Relaxed structures: CaSi on amorphous HfSiO4

The learned potential PET-MAD made the oxide and the electrode by melting and quenching. DFT then relaxed the atoms toward forces of 0.1 eV/Å.

A periodic stack of oxide and electrode (Ca21Hf19O76Si40), relaxed in r2SCAN:
156
Lattice="10.5 0 0 0 10.5 0 0 0 24.0914" pbc="T T T"
Si 9.564 7.054 0.01
Si 2.066 7.579 0.007
O 4.182 0.182 0.208
Hf 5.87 3.4 0.168
O 5.734 6.997 0.375
O 9.192 8.627 0.393
O 9.165 0.991 0.462
O 6.535 9.441 0.534
Si 5.66 0.308 0.806
O 4.293 4.798 0.871
O 2.092 8.977 0.884
Hf 2.475 0.685 1.384
O 2.495 6.632 1.449
O 9.291 6.354 1.476
Si 6.03 8.152 1.461
O 3.149 2.494 1.667
O 0.753 4.247 1.656
Si 9.597 1.161 2.023
O 6.465 3.853 2.024
Hf 2.62 4.356 2.054
O 0.692 0.947 2.161
O 4.701 8.59 2.268
O 5.751 0.695 2.352
O 7.223 7.855 2.469
O 9.141 2.597 2.604
Hf 9.539 4.54 2.562
Hf 9.063 8.444 2.576
O 8.908 10.362 2.739
Hf 2.679 8.109 2.841
O 2.927 10.112 3.334
Si 6.376 4.591 3.443
O 5.412 5.925 3.367
O 0.62 8.044 3.357
O 2.808 4.321 4.009
O 7.868 5.077 3.962
Hf 5.095 10.274 3.966
O 0.064 5.107 4.125
O 3.47 7.248 4.455
O 4.049 1.445 4.581
O 6.016 3.642 4.724
Si 5.076 6.936 4.655
O 5.747 8.437 4.743
O 9.063 8.429 4.717
Si 0.157 8.265 4.942
O 6.409 0.558 5.291
O 1.454 2.358 5.276
Hf 2.371 0.558 5.428
Si 2.446 3.663 5.425
O 1.071 9.438 5.543
Si 0.132 5.37 5.699
O 5.685 6.118 5.905
O 0.475 6.961 5.885
Hf 5.356 2.127 6.05
Hf 7.262 4.885 6.175
Ca 7.357 9.151 6.229
O 3.707 3.433 6.412
O 1.438 4.617 6.377
O 9.345 4.68 6.405
Ca 10.383 2.552 7.151
O 6.729 3.285 7.221
Si 4.039 10.496 7.395
Ca 1.908 8.28 7.543
Si 7.641 6.871 8.209
Si 1.991 0.951 8.32
Ca 3.068 4.06 8.559
Si 9.643 8.232 8.608
Si 10.309 0.038 8.988
Ca 7.024 3.675 9.542
Si 2.857 6.703 9.878
Si 6.298 7.489 10.076
Si 8.692 6.845 10.331
Ca 4.022 10.053 10.329
Si 4.947 5.608 10.445
Ca 7.935 9.959 10.465
Si 9.662 4.658 10.998
Si 1.601 5.011 11.137
Ca 0.656 8.29 11.281
Ca 0.811 1.805 11.371
Si 5.978 1.353 11.624
Ca 3.972 3.452 12.125
Ca 3.749 7.375 12.68
Ca 8.245 2.508 12.942
Ca 7.275 5.896 12.933
Si 10.346 4.341 13.355
Si 2.024 10.107 13.374
Si 1.947 5.324 13.534
Si 10.081 10.262 13.558
Ca 7.114 9.656 13.841
Si 5.549 1.818 14.025
Si 3.22 1.612 14.356
Si 5.622 7.365 14.807
Ca 0.293 7.407 14.898
Si 8.884 4.622 15.188
Ca 0.512 2.141 15.333
Ca 4.434 4.732 15.364
Ca 4.027 9.566 15.696
Si 9.31 9.93 15.902
Ca 7.583 2.05 16.303
Ca 7.685 7.116 16.645
Si 3.319 2.035 16.704
O 4.194 3.362 17.184
O 1.811 2.138 17.392
O 3.245 8.896 17.697
O 4.123 1.008 17.839
O 6.943 2.625 18.365
O 1.857 6.575 18.403
O 4.532 6.704 18.536
Si 3.148 7.55 18.534
Ca 9.945 10.063 18.721
O 9.85 1.881 19.036
Hf 5.032 2.588 19.046
Hf 1.258 2.327 19.34
O 1.019 4.274 19.446
Hf 3.829 10.206 19.422
O 5.633 9.245 19.628
O 1.615 0.176 19.744
O 7.913 0.192 19.662
Si 1.19 5.819 19.707
O 6.889 6.051 19.712
Si 5.294 6.106 19.853
Hf 8.091 2.22 19.95
O 4.769 4.578 19.972
O 10.286 6.514 20.081
O 2.943 8.235 20.057
O 3.207 2.651 20.246
Si 7.047 9.497 20.361
O 8.064 8.251 20.51
O 6.177 2.422 20.835
Hf 8.513 6.312 20.897
O 2.298 5.963 20.975
O 8.651 4.077 21.127
O 4.709 6.929 21.172
O 0.881 1.981 21.421
Si 3.119 7.351 21.492
O 3.577 10.458 21.481
Hf 3.666 3.994 21.668
Hf 1.518 10.47 21.807
Hf 5.214 1.004 21.909
O 6.776 10.061 21.916
O 8.501 1.712 22.037
O 10.136 9.893 22.1
O 2.194 8.414 22.424
Si 8.727 3.251 22.571
O 5.297 4.971 22.781
O 8.696 6.545 22.845
O 4.438 2.602 22.867
Si 1.061 2.664 22.898
O 2.106 3.872 22.88
O 3.354 6.702 23.244
Hf 8.559 10.328 23.161
O 10.154 3.327 23.325
O 1.598 1.239 23.586
O 7.639 3.821 23.591
O 0.629 6.922 23.744
O 6.415 1.402 23.947
Si 4.675 5.955 23.906

A periodic stack of oxide and electrode (Ca21Hf19O76Si40), relaxed in r2SCAN:
156
Lattice="10.5 0 0 0 10.5 0 0 0 25.3501" pbc="T T T"
O 9.016 3.285 0.034
O 3.863 9.809 0.031
O 1.706 3.069 0.331
Si 8.765 8.892 0.31
Hf 7.28 3.957 0.604
O 8.462 10.479 0.655
O 1.257 0.266 0.757
O 2.106 7.613 0.757
O 4.207 1.642 1.061
Hf 10.365 4.19 1.109
O 5.348 7.28 1.054
O 8.924 8.046 1.657
Hf 2.048 1.694 1.754
O 7.04 2.098 1.773
Hf 4.698 9.049 1.834
Si 7.585 0.556 1.852
O 5.48 4.264 1.898
O 8.55 4.942 1.869
O 6.199 10.254 2.121
Si 1.698 7.005 2.194
O 0.428 5.97 2.273
O 0.275 2.631 2.48
O 3.15 10.033 2.633
O 3.071 6.368 2.786
Hf 5.146 2.418 2.88
Hf 5.043 5.94 3.014
Hf 8.94 6.602 3.012
O 1.132 8.347 3.035
O 8.517 0.374 3.221
O 3.17 2.788 3.206
O 6.918 6.552 3.396
O 4.926 8.122 3.594
Si 1.995 9.579 3.657
O 1.392 0.618 3.866
Hf 10.14 1.847 4.257
O 8.534 8.329 4.325
O 5.991 3.595 4.351
O 4.704 1.251 4.563
Si 8.464 9.919 4.597
O 9.101 5.579 4.726
O 8.435 2.617 4.753
Hf 6.5 7.842 5.022
O 4.917 6.102 5.136
O 2.419 9.031 5.111
Hf 2.875 2.103 5.186
O 1.826 6.046 5.285
O 6.986 9.946 5.292
O 9.74 0.058 5.355
O 0.874 2.83 5.438
Si 7.071 3.086 5.435
Hf 3.337 7.287 5.697
Si 8.52 5.588 6.219
O 3.163 3.649 6.331
O 5.044 8.611 6.323
Hf 5.219 0.223 6.448
O 6.417 2.021 6.473
O 7.464 4.303 6.489
O 7.482 6.834 6.508
Hf 1.343 4.733 6.566
O 3.17 0.763 6.658
Ca 1.102 9.866 6.768
Ca 4.998 4.556 7.144
O 9.867 5.408 7.109
Si 2.651 6.673 8.181
Ca 7.662 2.143 8.438
Ca 5.659 7.755 8.553
Si 10.338 0.64 8.934
Ca 2.959 1.569 9.034
Si 5.576 0.049 9.094
Si 0.079 2.998 9.301
Ca 10.242 5.908 9.259
Si 5.072 3.487 10.196
Si 3.31 6.8 10.494
Ca 1.278 9.061 10.507
Ca 8.219 9.712 10.564
Si 7.557 6.744 10.662
Si 6.176 1.438 10.943
Si 0.064 1.478 11.144
Si 5.328 5.644 11.237
Ca 2.241 3.999 11.473
Ca 8.118 3.812 11.551
Ca 4.615 9.352 11.752
Si 9.64 6.725 11.933
Si 2.166 0.874 12.208
Si 6.925 0.251 13.018
Ca 1.818 7.004 13.146
Si 4.824 5.546 13.6
Ca 7.327 7.63 13.608
Ca 9.666 0.887 13.903
Ca 4.867 2.312 13.856
Si 1.784 2.323 14.1
Si 6.902 4.562 14.352
Si 2.687 4.52 14.51
Ca 9.989 4.981 14.652
Si 4.325 7.652 14.679
Si 5.506 9.818 14.725
Ca 2.415 10.005 14.847
Si 7.573 6.001 16.114
Si 5.983 7.697 16.466
Ca 2.113 2.449 16.934
Ca 5.049 4.663 16.912
Ca 8.845 8.569 17.027
Ca 4.65 10.157 17.626
O 0.407 5.135 18.399
O 2.867 3.777 18.671
O 8.408 4.4 18.789
O 8.832 7.099 18.94
O 8.005 9.755 18.876
O 5.93 3.567 19.074
Si 9.462 5.581 19.091
O 5.749 0.754 19.193
Si 1.601 4.537 19.392
Si 7.275 0.506 19.63
O 8.041 1.921 19.589
Hf 4.334 2.388 19.672
Si 7.448 3.447 19.662
O 2.184 5.76 20.235
O 0.879 3.41 20.322
Hf 7.771 8.243 20.324
O 1.862 8.327 20.627
O 9.783 5.519 20.673
O 6.096 7.496 21.072
O 7.569 3.878 21.224
O 7.287 10.258 21.151
O 3.2 3.081 21.396
Si 2.069 6.907 21.357
Hf 2.479 10.03 21.417
O 5.479 2.103 21.521
O 1.303 1.123 21.552
Si 1.574 2.686 21.594
O 9.024 7.806 21.725
O 4.417 9.833 21.872
Si 9.717 6.365 22.035
O 3.562 6.834 22.032
Si 5.155 6.863 22.239
O 5.726 5.276 22.334
O 0.813 6.574 22.395
Hf 5.832 0.409 22.466
Si 7.28 4.586 22.635
O 8.583 5.533 22.939
O 1.129 3.328 23.012
Hf 4.577 3.407 22.954
O 2.048 9.437 23.201
O 6.66 3.511 23.737
O 5.417 7.463 23.707
O 3.991 1.652 23.764
O 3.272 4.44 23.994
Si 1.737 4.054 24.336
O 6.023 0.489 24.482
O 10.072 8.797 24.746
O 0.71 5.147 24.907
O 7.403 8.344 24.95
Si 4.517 0.761 25.044
Si 6.291 7.175 25.049
Hf 1.498 9.166 25.015
O 6.897 5.706 25.082
